Relaxed structures: KTaO3/BaTiO3 on SrZr0.75Hf0.25O3(001)

Each layer is strained to the substrate's lattice, and an alloy is one ordered cell. In a superlattice, the layers' middles were held while the interfaces relaxed.

Bulk BaTiO3, strained in its (001) plane, started from a⁻a⁻c⁻ tilts (BaTiO3), relaxed in r2SCAN:
{"group": "P4/mmm", "cell": {"a": 4.104, "c": 3.921}, "sites": [["Ba", "1d", 0.5, 0.5, 0.5], ["O", "1b", 0, 0, 0.5], ["O", "2f", 0, 0.5, 0], ["Ti", "1a", 0, 0, 0]]}

A superlattice of the two layers (11 Ba, 13 K, 72 O, 13 Ta and 11 Ti atoms), relaxed in r2SCAN:
120
Lattice="5.804 0 0 0 5.804 0 0 0 47.2586" pbc="T T T"
O 1.463 1.463 0.02
O 4.341 1.463 0.02
O 1.463 4.341 0.02
O 4.341 4.341 0.02
O 0 0 1.955
Ba 2.902 0 1.964
Ba 0 2.902 1.964
O 2.902 2.902 1.971
Ti 0 0 3.904
O 1.453 1.453 3.924
O 4.351 1.453 3.923
Ti 2.902 2.902 3.942
O 1.453 4.351 3.924
O 4.351 4.351 3.923
O 0 0 5.885
Ba 2.902 0 5.883
Ba 0 2.902 5.883
O 2.902 2.902 5.882
Ti 0 0 7.843
O 1.451 1.451 7.843
O 4.353 1.451 7.843
Ti 2.902 2.902 7.843
O 1.451 4.353 7.843
O 4.353 4.353 7.843
O 0 0 9.803
Ba 2.902 0 9.803
Ba 0 2.902 9.803
O 2.902 2.902 9.803
Ti 0 0 11.764
O 1.451 1.451 11.764
O 4.353 1.451 11.764
Ti 2.902 2.902 11.764
O 1.451 4.353 11.764
O 4.353 4.353 11.764
O 0 0 13.725
Ba 2.902 0 13.725
Ba 0 2.902 13.725
O 2.902 2.902 13.725
Ti 0 0 15.678
O 1.452 1.45 15.68
O 4.352 1.45 15.681
Ti 2.902 2.902 15.678
O 1.452 4.354 15.68
O 4.352 4.354 15.681
O 0 0 17.644
Ba 0 2.902 17.636
O 2.902 2.902 17.644
Ba 2.902 0 17.679
Ti 0 0 19.578
O 1.437 1.465 19.587
O 4.367 1.465 19.587
Ti 2.902 2.902 19.578
O 1.437 4.339 19.587
O 4.367 4.339 19.587
K 2.902 0 21.497
Ba 0 2.902 21.48
O 0 0 21.594
O 2.902 2.902 21.594
Ta 0 0 23.535
O 1.439 1.463 23.54
O 4.365 1.463 23.54
Ta 2.902 2.902 23.535
O 1.439 4.341 23.54
O 4.365 4.341 23.54
O 0 0 25.525
K 2.902 0 25.529
K 0 2.902 25.55
O 2.902 2.902 25.525
Ta 0 0 27.498
O 1.451 1.451 27.499
O 4.353 1.451 27.499
Ta 2.902 2.902 27.498
O 1.451 4.353 27.499
O 4.353 4.353 27.499
O 0 0 29.475
K 2.902 0 29.476
K 0 2.902 29.477
O 2.902 2.902 29.475
Ta 0 0 31.449
O 1.451 1.451 31.449
O 4.353 1.451 31.449
Ta 2.902 2.902 31.449
O 1.451 4.353 31.449
O 4.353 4.353 31.449
O 0 0 33.425
K 2.902 0 33.425
K 0 2.902 33.425
O 2.902 2.902 33.425
Ta 0 0 35.401
O 1.451 1.451 35.401
O 4.353 1.451 35.401
Ta 2.902 2.902 35.401
O 1.451 4.353 35.401
O 4.353 4.353 35.401
O 0 0 37.378
K 2.902 0 37.378
K 0 2.902 37.378
O 2.902 2.902 37.378
Ta 2.902 2.902 39.346
Ta 0 0 39.36
O 1.452 1.452 39.353
O 4.352 1.452 39.353
O 1.452 4.352 39.353
O 4.352 4.352 39.353
O 0 0 41.332
K 2.902 0 41.329
K 0 2.902 41.329
O 2.902 2.902 41.325
Ta 0 0 43.323
O 1.451 1.451 43.305
O 4.353 1.451 43.305
Ta 2.902 2.902 43.287
O 1.451 4.353 43.305
O 4.353 4.353 43.305
O 0 0 45.3
K 2.902 0 45.281
K 0 2.902 45.281
O 2.902 2.902 45.26
Ti 0 0 47.2
Ta 2.902 2.902 47.209
